Relaxed surfaces of HfSc4N5 (R-3m)

Miller indices refer to the conventional cell with roughly a = 3.2 Å, c = 39.0 Å. A slab's termination, or an adsorbate's site, needn't be the most stable one. Unless it was free, the lattice is the bulk crystal's, which may come from another functional.

A (1 0 -1 10) slab (5 Hf, 25 N and 20 Sc atoms), relaxed in r2SCAN:
50
Lattice="3.1828 0 0 0 15.9258 0 0 0 24.0655" pbc="T T F"
N 1.591 8.04 7.529
Sc 0 0.039 7.608
N 1.591 1.597 7.571
Sc 0 3.184 7.606
N 1.591 4.809 7.562
Sc 0 6.32 7.603
Hf 0 9.538 7.636
N 1.591 11.101 7.563
Sc 0 12.814 7.593
N 1.591 14.315 7.562
N 0 9.578 9.721
N 0 0.007 9.769
Sc 1.591 1.611 9.792
N 0 3.195 9.765
Sc 1.591 4.771 9.797
N 0 6.386 9.754
Sc 1.591 7.912 9.832
Hf 1.591 11.179 9.814
N 0 12.73 9.767
Sc 1.591 14.377 9.787
Sc 0 0.038 12.011
N 1.591 1.596 12.04
Sc 0 3.205 12.022
N 1.591 4.782 12.033
Sc 0 6.36 12.044
N 1.591 7.969 12.025
N 1.591 11.161 12.02
Hf 0 12.745 12.033
N 1.591 14.33 12.046
Sc 0 9.527 12.055
Sc 1.591 1.653 14.233
N 0 3.179 14.311
Sc 1.591 4.794 14.269
N 0 6.37 14.301
Sc 1.591 7.954 14.273
N 0 9.558 14.296
Sc 1.591 11.114 14.278
N 0 12.761 14.298
Hf 1.591 14.312 14.251
N 0 15.913 14.344
Hf 0 0.027 16.43
N 1.591 1.525 16.537
Sc 0 3.245 16.463
N 1.591 4.756 16.504
Sc 0 6.381 16.46
N 1.591 7.968 16.495
Sc 0 9.526 16.458
N 1.591 11.176 16.503
Sc 0 12.676 16.472
N 1.591 14.39 16.502
